Relaxed structures: R-3m Bi(01-12) on F-43m AgI(110)

4 cells of Bi(01-12) on 3 of AgI(110), with [2-1-10] along [1-10]; the film is strained by +1.9% and +1.8% in the plane and −0.6% along its normal. The learned potential PET-MAD placed the film on the substrate, for up to three pairs of terminations. DFT then relaxed up to 6 Å on each side of the interface, with the rest of the substrate held and the rest of the film rigid, and the same atoms of each slab alone.

The interface (Ag24Bi32I24), relaxed in r2SCAN+rVV10:
80
Lattice="4.6049 0 0 0 19.5369 0 0 0 43.2" pbc="T T F"
I 4.21 1.716 7.3
I 4.21 8.228 7.3
I 4.21 14.741 7.3
Ag 1.869 2.559 8.63
Ag 1.869 9.072 8.63
Ag 1.869 15.584 8.63
Ag 0.273 0.201 9.527
Ag 0.273 6.713 9.527
Ag 0.273 13.225 9.527
I 2.484 5.031 9.807
I 2.484 11.543 9.807
I 2.484 18.055 9.807
I 0 1.628 12.006
Ag 2.302 3.256 12.006
I 0 8.14 12.006
Ag 2.302 9.768 12.006
I 0 14.653 12.006
Ag 2.302 16.281 12.006
Ag 0 0 14.308
I 2.302 4.884 14.308
Ag 0 6.512 14.308
I 2.302 11.396 14.308
Ag 0 13.025 14.308
I 2.302 17.909 14.308
I 0 1.628 16.611
Ag 2.302 3.256 16.611
I 0 8.14 16.611
Ag 2.302 9.768 16.611
I 0 14.653 16.611
Ag 2.302 16.281 16.611
Ag 0 0 18.913
I 2.302 4.884 18.913
Ag 0 6.512 18.913
I 2.302 11.396 18.913
Ag 0 13.025 18.913
I 2.302 17.909 18.913
Ag 2.437 2.957 20.929
Ag 2.245 16.025 20.967
Ag 2.356 9.624 21.108
I 4.558 14.528 21.337
I 0.123 1.451 21.354
I 0.039 8.035 21.355
I 2.371 4.766 23.144
I 2.178 11.594 23.141
I 2.442 17.899 23.13
Ag 0.071 6.343 23.718
Ag 0.167 19.384 23.836
Ag 4.429 13.176 23.989
Bi 3.529 15.215 26.185
Bi 3.498 0.679 26.338
Bi 1.173 2.716 26.252
Bi 1.257 7.556 26.27
Bi 3.559 5.51 26.45
Bi 3.586 10.344 26.383
Bi 1.205 17.251 26.393
Bi 1.267 12.365 26.55
Bi 1.258 3.023 29.348
Bi 3.524 14.849 29.3
Bi 3.537 0.168 29.431
Bi 1.258 7.899 29.397
Bi 3.552 9.943 29.422
Bi 3.549 5.069 29.52
Bi 1.248 17.651 29.461
Bi 1.235 12.823 29.558
Bi 3.553 0.602 32.842
Bi 3.553 5.487 32.842
Bi 3.553 10.371 32.842
Bi 3.553 15.255 32.842
Bi 1.252 2.64 32.853
Bi 1.252 7.524 32.853
Bi 1.252 12.409 32.853
Bi 1.252 17.293 32.853
Bi 3.547 0.141 35.897
Bi 1.243 3.022 35.895
Bi 3.547 5.025 35.897
Bi 1.243 7.907 35.895
Bi 3.547 9.909 35.897
Bi 1.243 12.791 35.895
Bi 3.547 14.794 35.897
Bi 1.243 17.675 35.895

The strained slab of R-3m Bi(01-12) alone (Bi32), relaxed in r2SCAN+rVV10:
32
Lattice="4.6049 0 0 0 19.5369 0 0 0 23.04" pbc="T T F"
Bi 3.543 0.619 6.775
Bi 1.241 2.634 6.779
Bi 3.544 5.503 6.775
Bi 1.242 7.519 6.779
Bi 3.544 10.391 6.775
Bi 1.242 12.407 6.778
Bi 3.543 15.274 6.774
Bi 1.24 17.289 6.778
Bi 3.545 0.215 9.818
Bi 1.242 3.046 9.822
Bi 3.545 5.099 9.818
Bi 1.242 7.931 9.823
Bi 3.545 9.984 9.818
Bi 1.242 12.815 9.822
Bi 3.545 14.868 9.817
Bi 1.242 17.699 9.822
Bi 3.603 0.694 13.253
Bi 1.301 2.732 13.264
Bi 3.603 5.578 13.253
Bi 1.301 7.616 13.264
Bi 3.603 10.462 13.253
Bi 1.301 12.5 13.264
Bi 3.603 15.347 13.253
Bi 1.301 17.385 13.264
Bi 3.597 0.233 16.308
Bi 1.293 3.114 16.305
Bi 3.597 5.117 16.308
Bi 1.293 7.998 16.305
Bi 3.597 10.001 16.308
Bi 1.293 12.883 16.305
Bi 3.597 14.885 16.308
Bi 1.293 17.767 16.305
